Relaxed structures from a DFT study of H at the Σ9 (221)[1-10] symmetric tilt grain boundary in fcc Cu

They can include metastable forms and reference structures, such as a clean host or a free molecule. Learned potentials proposed many of the starting structures, and made any amorphous part.

A bicrystal and its third vector (Cu160H), relaxed in r2SCAN:
161
Lattice="5.0567 7.5851 -0.0007 -5.0567 7.5851 -0.0004 -0.0007 -0.0019 24.3549" pbc="T T T"
Cu 0.006 0.867 0.545
Cu -2.523 8.452 0.545
Cu 0.006 8.453 0.545
Cu 2.534 8.452 0.545
Cu -1.258 2.916 1.049
Cu 1.27 2.916 1.049
Cu -1.258 10.5 1.049
Cu 1.27 10.5 1.049
Cu -2.523 5.086 1.559
Cu 0.006 5.087 1.559
Cu 2.534 5.086 1.559
Cu 0.006 12.672 1.558
Cu -3.785 7.141 2.217
Cu -1.257 7.141 2.218
Cu 1.272 7.141 2.217
Cu 3.8 7.141 2.217
Cu 0.01 1.673 2.859
Cu -2.519 9.258 2.859
Cu 0.01 9.258 2.86
Cu 2.539 9.258 2.859
Cu -1.254 3.806 3.385
Cu 1.275 3.806 3.384
Cu -1.254 11.391 3.385
Cu 1.275 11.391 3.385
Cu -2.517 5.897 3.987
Cu 0.011 5.898 3.989
Cu 2.54 5.897 3.986
Cu 0.011 13.482 3.986
Cu -3.779 7.988 4.618
Cu -1.251 7.988 4.618
Cu 1.278 7.988 4.618
Cu 3.806 7.988 4.618
Cu 0.014 2.531 5.189
Cu -2.514 10.116 5.189
Cu 0.014 10.115 5.191
Cu 2.542 10.115 5.19
Cu -1.25 4.637 5.772
Cu 1.28 4.638 5.771
Cu -1.25 12.224 5.771
Cu 1.28 12.224 5.771
Cu -2.512 6.725 6.396
Cu 0.017 6.727 6.397
Cu 2.545 6.725 6.396
Cu 0.017 14.309 6.395
Cu -3.775 8.832 6.977
Cu -1.247 8.831 6.979
Cu 1.281 8.831 6.98
Cu 3.81 8.832 6.977
Cu 0.019 3.374 7.549
Cu -2.509 10.958 7.549
Cu 0.019 10.958 7.548
Cu 2.546 10.958 7.549
Cu -1.242 5.466 8.178
Cu 1.283 5.466 8.177
Cu -1.244 13.05 8.178
Cu 1.285 13.05 8.178
Cu -5.036 7.558 8.781
Cu -2.508 7.556 8.782
Cu 0.021 7.556 8.79
Cu 2.55 7.556 8.782
Cu -1.241 2.105 9.31
Cu 1.285 2.105 9.309
Cu -1.243 9.689 9.313
Cu 1.287 9.689 9.313
Cu -2.499 4.224 9.945
Cu 2.547 4.224 9.944
Cu 0.024 11.805 9.945
Cu 0.024 4.221 9.951
Cu -3.771 6.274 10.605
Cu -1.242 6.276 10.609
Cu 1.291 6.276 10.608
Cu 3.819 6.274 10.604
Cu 0.028 0.858 11.122
Cu -2.507 8.444 11.116
Cu 2.563 8.444 11.117
Cu 0.027 8.455 11.121
Cu -1.235 2.907 11.628
Cu 1.289 2.907 11.627
Cu -1.25 10.518 11.62
Cu 1.304 10.518 11.621
Cu -2.53 6.683 12.71
Cu 0.02 6.674 12.715
Cu 2.569 6.682 12.709
Cu 0.019 14.281 12.717
Cu -1.247 4.652 13.228
Cu 1.284 4.651 13.228
H 0.02 8.38 13.212
Cu -1.239 12.232 13.244
Cu 1.278 12.233 13.243
Cu 0.022 2.483 13.739
Cu -2.522 10.083 13.743
Cu 0.022 10.089 13.743
Cu 2.566 10.083 13.743
Cu -3.774 8.011 14.392
Cu -1.257 8.009 14.404
Cu 1.296 8.009 14.404
Cu 3.812 8.011 14.392
Cu -2.506 5.899 15.039
Cu 2.541 5.898 15.039
Cu 0.018 13.483 15.044
Cu 0.018 5.874 15.053
Cu -1.246 3.76 15.574
Cu 1.28 3.76 15.574
Cu -1.249 11.347 15.573
Cu 1.284 11.347 15.573
Cu 0.017 1.667 16.169
Cu -2.51 9.253 16.169
Cu 0.017 9.263 16.193
Cu 2.543 9.253 16.169
Cu -3.778 7.163 16.802
Cu -1.246 7.164 16.803
Cu 1.275 7.164 16.802
Cu 3.807 7.163 16.802
Cu -2.514 5.038 17.374
Cu 0.014 5.034 17.384
Cu 2.543 5.038 17.374
Cu 0.014 12.622 17.376
Cu -1.252 2.926 17.956
Cu 1.279 2.926 17.956
Cu -1.253 10.515 17.963
Cu 1.28 10.516 17.963
Cu 0.012 0.842 18.579
Cu -2.516 8.427 18.582
Cu 0.012 8.427 18.589
Cu 2.54 8.426 18.582
Cu -3.781 6.32 19.165
Cu -1.254 6.32 19.165
Cu 1.277 6.32 19.165
Cu 3.803 6.32 19.165
Cu -2.517 4.193 19.737
Cu 0.01 4.191 19.736
Cu 2.537 4.193 19.737
Cu 0.011 11.779 19.737
Cu -1.256 2.101 20.367
Cu 1.273 2.101 20.366
Cu -1.256 9.687 20.369
Cu 1.273 9.687 20.369
Cu 0.008 0.01 20.969
Cu -2.52 7.596 20.971
Cu 0.008 7.594 20.971
Cu 2.536 7.596 20.971
Cu -1.256 5.462 21.496
Cu 1.271 5.462 21.496
Cu -1.257 13.048 21.496
Cu 1.272 13.048 21.496
Cu 0.006 3.344 22.139
Cu -2.523 10.93 22.139
Cu 0.006 10.93 22.139
Cu 2.535 10.93 22.138
Cu -3.788 8.876 22.796
Cu -1.26 8.876 22.797
Cu 1.269 8.876 22.797
Cu 3.797 8.876 22.797
Cu -2.524 6.704 23.307
Cu 0.004 6.704 23.307
Cu 2.533 6.704 23.306
Cu 0.004 14.29 23.306
Cu -1.26 4.657 23.811
Cu 1.268 4.657 23.81
Cu -1.26 12.241 23.81
Cu 1.268 12.241 23.81

A bicrystal and its third vector (Cu80H), relaxed in r2SCAN:
81
Lattice="5.0567 0 -0.0002 2.5284 7.5851 -0.0038 -0.0007 -0.012 24.3823" pbc="T T T"
Cu 2.535 0.873 0.547
Cu 5.064 0.872 0.548
Cu 1.271 2.921 1.05
Cu 3.8 2.921 1.05
Cu 2.535 5.089 1.562
Cu 5.063 5.091 1.562
Cu 3.799 7.145 2.219
Cu 6.328 7.145 2.219
Cu 2.536 1.677 2.861
Cu 5.064 1.677 2.862
Cu 1.271 3.809 3.388
Cu 3.8 3.809 3.388
Cu 2.536 5.9 3.988
Cu 5.064 5.901 3.989
Cu 1.272 0.407 4.621
Cu 3.799 0.407 4.621
Cu 2.536 2.534 5.192
Cu 5.064 2.533 5.193
Cu 3.8 4.641 5.774
Cu 6.328 4.641 5.774
Cu 2.536 6.728 6.396
Cu 5.064 6.729 6.4
Cu 1.272 1.249 6.982
Cu 3.799 1.25 6.982
Cu 2.536 3.375 7.551
Cu 5.064 3.373 7.553
Cu 3.799 5.468 8.178
Cu 6.329 5.468 8.177
Cu 2.535 7.56 8.782
Cu 5.064 7.56 8.791
Cu 1.273 2.106 9.319
Cu 3.798 2.107 9.319
Cu 2.535 4.223 9.948
Cu 5.063 4.228 9.941
Cu 3.798 6.278 10.606
Cu 6.328 6.278 10.606
Cu 2.535 0.862 11.129
Cu 5.064 0.86 11.118
Cu 1.263 2.933 11.629
Cu 3.807 2.933 11.629
Cu 2.532 6.666 12.712
Cu 5.061 6.657 12.726
H 2.533 0.78 13.247
Cu 3.796 4.638 13.268
Cu 6.325 4.638 13.267
Cu 2.533 2.497 13.761
Cu 5.062 2.497 13.762
Cu 1.258 0.411 14.425
Cu 3.808 0.411 14.425
Cu 2.532 5.892 15.06
Cu 5.061 5.864 15.082
Cu 1.274 3.748 15.604
Cu 3.791 3.748 15.604
Cu 2.533 1.658 16.221
Cu 5.061 1.659 16.191
Cu 3.797 7.151 16.83
Cu 6.324 7.151 16.829
Cu 2.532 5.025 17.406
Cu 5.061 5.021 17.408
Cu 1.265 2.914 17.99
Cu 3.8 2.914 17.99
Cu 2.532 0.828 18.616
Cu 5.061 0.827 18.612
Cu 3.797 6.306 19.195
Cu 6.325 6.306 19.195
Cu 2.532 4.179 19.766
Cu 5.061 4.179 19.769
Cu 1.268 2.088 20.399
Cu 3.797 2.088 20.398
Cu 0.004 -0.005 21
Cu 2.533 -0.002 21
Cu 3.797 5.449 21.526
Cu 6.325 5.449 21.526
Cu 2.533 3.332 22.169
Cu 5.061 3.331 22.169
Cu 1.268 1.276 22.827
Cu 3.798 1.276 22.827
Cu 2.533 6.69 23.337
Cu 5.061 6.691 23.335
Cu 3.798 4.644 23.841
Cu 6.325 4.644 23.841

A bicrystal and its third vector (Cu40H), relaxed in r2SCAN:
41
Lattice="2.5284 0 -0.0002 0 7.5851 -0.0081 -0.0015 -0.026 24.4254" pbc="T T T"
Cu 0.009 0.871 0.548
Cu 1.273 2.922 1.05
Cu 0.01 5.096 1.559
Cu 1.273 7.149 2.222
Cu 0.009 1.681 2.862
Cu 1.273 3.815 3.388
Cu 0.009 5.906 3.993
Cu 1.273 0.413 4.624
Cu 0.009 2.537 5.195
Cu 1.273 4.643 5.774
Cu 0.008 6.732 6.399
Cu 1.273 1.25 6.986
Cu 0.008 3.371 7.553
Cu 1.273 5.47 8.172
Cu 0.008 7.562 8.795
Cu 1.273 2.104 9.331
Cu 0.009 4.229 9.935
Cu 1.273 6.275 10.606
Cu 0.009 0.861 11.143
Cu 1.273 2.959 11.631
Cu 0.009 6.612 12.726
H 0.009 0.757 13.239
Cu 1.273 4.609 13.321
Cu 0.009 2.477 13.78
Cu 1.273 0.374 14.46
Cu 0.009 5.841 15.114
Cu 1.273 3.706 15.646
Cu 0.009 1.623 16.252
Cu 1.273 7.115 16.872
Cu 0.009 4.988 17.45
Cu 1.273 2.88 18.034
Cu 0.009 0.795 18.658
Cu 1.273 6.273 19.236
Cu 0.008 4.147 19.811
Cu 1.273 2.058 20.442
Cu 0.008 7.551 21.034
Cu 1.272 5.419 21.567
Cu 0.008 3.303 22.213
Cu 1.272 1.249 22.871
Cu 0.008 6.663 23.376
Cu 1.272 4.616 23.883
